Relaxed structures from a DFT study of these cases:
- I in place of one Si atom in the top plane of the Ni/Si-terminated NiSi(111) surface; axes b < a < c
- I in place of one Si atom 0.3 Å below the Ni/Si-terminated NiSi(111) surface; axes b < a < c
- I in place of one Si atom 2.5 Å below the Ni/Si-terminated NiSi(111) surface; axes b < a < c
- I in place of one Si atom 4.9 Å below the Ni/Si-terminated NiSi(111) surface; axes b < a < c

They can include metastable forms, forms that only their symmetry keeps from distorting, and reference structures, such as a clean host or a free molecule. Many lattices were held, and may come from another functional. Learned potentials proposed many of the starting structures, and made any amorphous part.

A slab (1 I, 36 Ni and 39 Si atoms), relaxed in rev-vdW-DF2 with the first 26 atoms held:
76
Lattice="10.154 0 0 -0.47 7.5943 0 0 0 24.3" pbc="T T F"
Si 8.977 0.833 5.5
Si 3.665 4.63 5.5
Ni 1.128 0.699 5.714
Ni 5.97 4.496 5.714
Si 5.958 2.223 5.849
Si 0.646 6.02 5.849
Si 3.379 1.497 5.925
Si 8.221 5.294 5.925
Ni 8.209 3.022 6.06
Ni 2.897 6.819 6.06
Si 0.36 2.887 6.274
Si 5.202 6.684 6.274
Ni 7.278 0.711 7.01
Ni 1.966 4.508 7.01
Ni 4.285 3.147 7.279
Ni 9.127 6.944 7.279
Si 1.049 0.97 8.015
Si 5.891 4.768 8.015
Ni 3.354 0.836 8.229
Ni 8.196 4.633 8.229
Si 5.605 1.635 8.44
Si 8.184 2.361 8.365
Si 0.293 5.432 8.44
Si 2.872 6.158 8.365
Ni 0.281 3.159 8.575
Ni 5.123 6.956 8.575
Si 2.587 3.024 8.782
Si 7.426 6.816 8.77
Ni 9.505 0.849 9.543
Ni 4.19 4.656 9.559
Ni 6.488 3.294 9.804
Ni 1.188 7.089 9.795
Si 3.249 1.128 10.534
Si 8.084 4.927 10.514
Ni 0.259 4.798 10.738
Ni 5.568 1.01 10.771
Si 7.825 1.782 10.932
Si 0.231 2.526 10.872
Si 5.048 6.333 10.899
Si 2.496 5.577 10.98
Ni 2.479 3.303 11.109
Ni 7.314 7.092 11.086
Si 4.79 3.178 11.341
Si 9.631 6.959 11.289
Ni 1.525 1.006 12.03
Ni 6.371 4.807 12.027
Ni 8.713 3.466 12.262
Ni 3.362 7.258 12.316
Si 5.417 1.275 13.099
Si 0.159 5.09 13.061
Ni 7.72 1.128 13.19
Ni 2.466 4.94 13.306
Si 2.4 2.661 13.419
Si 7.25 6.448 13.41
Si 9.957 1.915 13.45
Si 4.705 5.761 13.464
Ni 9.475 7.252 13.554
Ni 4.683 3.483 13.654
Si 7.009 3.306 13.759
Si 1.649 7.14 13.836
Ni 8.6 4.951 14.544
Ni 3.69 1.196 14.567
Ni 0.652 3.576 14.809
Ni 5.637 7.369 14.841
Si 7.575 1.375 15.585
Si 2.09 5.169 15.624
Ni 9.917 1.341 15.7
Ni 4.498 5.178 15.695
Ni 6.658 3.575 15.943
Si 9.386 6.691 15.939
Si 1.989 2.098 15.975
Si 4.407 2.973 15.99
Si 6.931 5.84 15.986
Ni 1.394 7.381 16.06
Si 8.946 3.362 16.264
I 3.902 7.332 16.986

A slab (1 I, 36 Ni and 39 Si atoms), relaxed in rev-vdW-DF2 with the first 26 atoms held:
76
Lattice="10.154 0 0 -0.47 7.5943 0 0 0 24.3" pbc="T T F"
Si 8.977 0.833 5.5
Si 3.665 4.63 5.5
Ni 1.128 0.699 5.714
Ni 5.97 4.496 5.714
Si 5.958 2.223 5.849
Si 0.646 6.02 5.849
Si 3.379 1.497 5.925
Si 8.221 5.294 5.925
Ni 8.209 3.022 6.06
Ni 2.897 6.819 6.06
Si 0.36 2.887 6.274
Si 5.202 6.684 6.274
Ni 7.278 0.711 7.01
Ni 1.966 4.508 7.01
Ni 4.285 3.147 7.279
Ni 9.127 6.944 7.279
Si 1.049 0.97 8.015
Si 5.891 4.768 8.015
Ni 3.354 0.836 8.229
Ni 8.196 4.633 8.229
Si 5.605 1.635 8.44
Si 8.184 2.361 8.365
Si 0.293 5.432 8.44
Si 2.872 6.158 8.365
Ni 0.281 3.159 8.575
Ni 5.123 6.956 8.575
Si 2.586 3.021 8.769
Si 7.425 6.816 8.778
Ni 9.499 0.852 9.545
Ni 4.191 4.66 9.551
Ni 6.501 3.296 9.799
Ni 1.182 7.09 9.794
Si 3.243 1.122 10.536
Si 8.081 4.939 10.524
Ni 5.561 1 10.752
Ni 0.256 4.796 10.761
Si 0.224 2.52 10.881
Si 5.044 6.331 10.909
Si 7.81 1.771 10.954
Si 2.503 5.589 10.961
Ni 2.471 3.307 11.074
Ni 7.311 7.096 11.103
Si 4.789 3.169 11.288
Si 9.632 6.967 11.297
Ni 1.539 1.003 12.048
Ni 6.361 4.83 12.045
Ni 8.674 3.463 12.26
Ni 3.365 7.248 12.333
Si 5.453 1.272 13.088
Si 0.125 5.062 13.091
Ni 2.41 4.927 13.232
Ni 7.774 1.162 13.258
Si 10.017 1.97 13.435
Si 2.426 2.672 13.376
Si 7.239 6.476 13.424
Ni 4.658 3.48 13.534
Si 4.63 5.749 13.567
Ni 9.494 7.256 13.557
Si 6.972 3.334 13.792
Si 1.662 7.103 13.874
Ni 3.703 1.168 14.536
Ni 8.574 4.974 14.558
Ni 5.612 7.389 14.826
Ni 0.802 3.6 14.902
Ni 9.896 1.324 15.6
Si 7.536 1.369 15.646
Ni 4.681 5.011 15.724
Si 2.38 5.233 15.654
Si 4.723 2.758 15.821
Si 2.077 2.024 15.944
Si 9.337 6.679 15.912
Ni 6.824 3.607 16.02
Si 6.853 5.908 16.028
Ni 1.351 7.309 16.076
Si 9.054 3.331 16.191
I 2.184 1.017 18.385

A slab (1 I, 36 Ni and 39 Si atoms), relaxed in rev-vdW-DF2 with the first 26 atoms held:
76
Lattice="10.154 0 0 -0.47 7.5943 0 0 0 24.3" pbc="T T F"
Si 8.977 0.833 5.5
Si 3.665 4.63 5.5
Ni 1.128 0.699 5.714
Ni 5.97 4.496 5.714
Si 5.958 2.223 5.849
Si 0.646 6.02 5.849
Si 3.379 1.497 5.925
Si 8.221 5.294 5.925
Ni 8.209 3.022 6.06
Ni 2.897 6.819 6.06
Si 0.36 2.887 6.274
Si 5.202 6.684 6.274
Ni 7.278 0.711 7.01
Ni 1.966 4.508 7.01
Ni 4.285 3.147 7.279
Ni 9.127 6.944 7.279
Si 1.049 0.97 8.015
Si 5.891 4.768 8.015
Ni 3.354 0.836 8.229
Ni 8.196 4.633 8.229
Si 5.605 1.635 8.44
Si 8.184 2.361 8.365
Si 0.293 5.432 8.44
Si 2.872 6.158 8.365
Ni 0.281 3.159 8.575
Ni 5.123 6.956 8.575
Si 2.584 3.022 8.773
Si 7.427 6.817 8.771
Ni 4.191 4.654 9.55
Ni 9.504 0.851 9.552
Ni 6.496 3.296 9.801
Ni 1.166 7.09 9.802
Si 3.224 1.136 10.523
Si 8.088 4.935 10.527
Ni 5.548 1.001 10.743
Ni 0.251 4.807 10.786
Si 7.803 1.768 10.939
Si 0.213 2.528 10.896
Si 2.5 5.582 10.933
Si 5.045 6.328 10.895
Ni 2.469 3.305 11.086
Ni 7.296 7.095 11.086
Si 4.785 3.174 11.301
Si 9.615 6.979 11.325
Ni 1.518 1.017 12.042
Ni 6.371 4.824 12.035
Ni 8.679 3.438 12.263
Ni 3.352 7.263 12.278
Si 5.414 1.277 13.067
Si 0.083 5.089 13.125
Ni 7.728 1.137 13.235
Ni 2.406 4.934 13.195
Si 2.364 2.677 13.409
Si 7.26 6.478 13.421
Si 9.958 1.927 13.506
Si 4.652 5.754 13.467
Ni 4.621 3.472 13.566
Ni 9.475 7.255 13.586
Si 6.942 3.315 13.752
Si 1.626 7.101 13.796
Ni 3.705 1.162 14.55
Ni 8.481 4.906 14.539
Ni 0.678 3.602 14.879
Ni 5.526 7.421 14.867
Si 7.462 1.464 15.588
Si 2.22 5.16 15.588
Ni 4.571 5.147 15.678
Ni 9.866 1.376 15.768
Si 4.5 2.909 15.935
Si 6.812 5.88 15.9
Si 2.086 2.152 15.988
Ni 6.673 3.627 15.966
Ni 1.423 7.448 16.003
Si 8.962 3.407 16.255
Si 3.65 7.159 16.264
I 9.427 7.013 17.35

A slab (1 I, 36 Ni and 39 Si atoms), relaxed in rev-vdW-DF2 with the first 26 atoms held:
76
Lattice="10.154 0 0 -0.47 7.5943 0 0 0 24.3" pbc="T T F"
Si 8.977 0.833 5.5
Si 3.665 4.63 5.5
Ni 1.128 0.699 5.714
Ni 5.97 4.496 5.714
Si 5.958 2.223 5.849
Si 0.646 6.02 5.849
Si 3.379 1.497 5.925
Si 8.221 5.294 5.925
Ni 8.209 3.022 6.06
Ni 2.897 6.819 6.06
Si 0.36 2.887 6.274
Si 5.202 6.684 6.274
Ni 7.278 0.711 7.01
Ni 1.966 4.508 7.01
Ni 4.285 3.147 7.279
Ni 9.127 6.944 7.279
Si 1.049 0.97 8.015
Si 5.891 4.768 8.015
Ni 3.354 0.836 8.229
Ni 8.196 4.633 8.229
Si 5.605 1.635 8.44
Si 8.184 2.361 8.365
Si 0.293 5.432 8.44
Si 2.872 6.158 8.365
Ni 0.281 3.159 8.575
Ni 5.123 6.956 8.575
Si 2.583 3.019 8.777
Si 7.428 6.823 8.774
Ni 4.194 4.626 9.54
Ni 9.503 0.852 9.552
Ni 6.491 3.293 9.821
Ni 1.188 7.093 9.823
Si 3.242 1.153 10.51
Si 8.086 4.948 10.514
Ni 5.565 1.018 10.781
Ni 0.258 4.813 10.755
Si 5.107 6.298 10.848
Si 7.807 1.765 10.943
Si 0.185 2.551 10.878
Si 2.517 5.537 10.922
Ni 2.47 3.29 11.116
Ni 7.313 7.099 11.1
Si 9.624 6.974 11.334
Si 4.79 3.183 11.353
Ni 1.478 1.092 12.007
Ni 6.394 4.817 12.051
Ni 3.463 7.214 12.144
Ni 8.65 3.463 12.255
Si 5.405 1.281 13.146
Si 0.077 4.977 13.071
Ni 7.709 1.154 13.238
Ni 2.455 4.906 13.276
Si 7.235 6.473 13.44
Si 9.937 2.014 13.527
Si 2.436 2.698 13.488
Si 4.729 5.761 13.482
Ni 4.683 3.488 13.644
Ni 9.395 7.291 13.621
Si 7.005 3.349 13.815
I 1.76 7.223 13.96
Ni 8.613 5.03 14.636
Ni 3.838 1.344 14.875
Ni 0.762 3.662 14.926
Ni 5.585 7.454 14.92
Si 7.589 1.446 15.641
Ni 9.958 1.422 15.767
Ni 4.693 5.245 15.761
Si 2.383 5.036 15.911
Ni 6.785 3.692 16.006
Si 4.615 3.053 16.089
Si 6.948 5.977 16.068
Si 9.301 6.805 16.08
Si 2.031 2.177 16.162
Si 9.019 3.421 16.335
Ni 1.414 7.447 16.41
Si 3.744 7.183 16.464

A slab (1 I, 36 Ni and 39 Si atoms), relaxed in rev-vdW-DF2 with the first 26 atoms held:
76
Lattice="10.154 0 0 -0.47 7.5943 0 0 0 24.3" pbc="T T F"
Si 8.977 0.833 5.5
Si 3.665 4.63 5.5
Ni 1.128 0.699 5.714
Ni 5.97 4.496 5.714
Si 5.958 2.223 5.849
Si 0.646 6.02 5.849
Si 3.379 1.497 5.925
Si 8.221 5.294 5.925
Ni 8.209 3.022 6.06
Ni 2.897 6.819 6.06
Si 0.36 2.887 6.274
Si 5.202 6.684 6.274
Ni 7.278 0.711 7.01
Ni 1.966 4.508 7.01
Ni 4.285 3.147 7.279
Ni 9.127 6.944 7.279
Si 1.049 0.97 8.015
Si 5.891 4.768 8.015
Ni 3.354 0.836 8.229
Ni 8.196 4.633 8.229
Si 5.605 1.635 8.44
Si 8.184 2.361 8.365
Si 0.293 5.432 8.44
Si 2.872 6.158 8.365
Ni 0.281 3.159 8.575
Ni 5.123 6.956 8.575
Si 2.586 3.027 8.792
Si 7.413 6.813 8.778
Ni 9.46 0.916 9.502
Ni 4.2 4.641 9.559
Ni 1.289 7.077 9.749
Ni 6.451 3.282 9.804
Si 8.022 4.812 10.524
Si 3.26 1.168 10.557
Ni 5.547 1.014 10.773
Ni 0.269 4.748 10.802
Si 0.245 2.531 10.942
Si 5.039 6.318 10.912
Si 7.774 1.807 10.988
Si 2.559 5.56 10.957
Ni 2.481 3.304 11.136
Ni 7.185 7.092 11.106
Si 4.795 3.196 11.372
I 9.668 7.049 11.43
Ni 6.39 4.837 12.116
Ni 1.652 1.139 12.241
Ni 8.724 3.46 12.333
Ni 3.396 7.278 12.31
Si 5.467 1.3 13.115
Ni 7.77 1.161 13.297
Si 0.186 4.92 13.291
Ni 2.465 4.987 13.254
Si 7.24 6.496 13.535
Si 2.445 2.764 13.576
Si 4.686 5.795 13.568
Si 9.992 2.004 13.697
Ni 4.71 3.509 13.661
Si 7.024 3.337 13.85
Si 1.752 7.121 13.923
Ni 9.556 7.283 13.924
Ni 3.775 1.205 14.603
Ni 8.58 4.995 14.678
Ni 5.602 7.448 14.955
Ni 0.793 3.617 15.111
Si 7.603 1.418 15.715
Si 2.317 5.206 15.744
Ni 4.67 5.204 15.803
Ni 9.971 1.412 15.931
Si 4.519 2.961 16.04
Ni 6.73 3.634 16.037
Si 6.929 5.928 16.138
Ni 1.407 7.41 16.102
Si 2.168 2.086 16.177
Si 9.322 6.752 16.184
Si 3.688 7.22 16.334
Si 8.983 3.412 16.422
